Relaxed crystal structures

AgCoF6 (P-1), relaxed in r2SCAN+U:
{"group": "P-1", "cell": {"a": 4.828, "b": 5.064, "c": 5.29, "alpha": 65.15, "beta": 88.57, "gamma": 59.6}, "sites": [["Ag", "1a", 0, 0, 0], ["Co", "1f", 0.5, 0, 0.5], ["F", "2i", 0.124, 0.147, 0.2783], ["F", "2i", 0.2673, 0.165, 0.7329], ["F", "2i", 0.4509, 0.4028, 0.2848]]}

SrCo2F6 (P-31m), relaxed in r2SCAN+U:
{"group": "P-31m", "cell": {"a": 5.37, "c": 5.166}, "sites": [["Sr", "1a", 0, 0, 0], ["Co", "2d", "1/3", "2/3", 0.5], ["F", "6k", 0.358, 0, 0.2881]]}
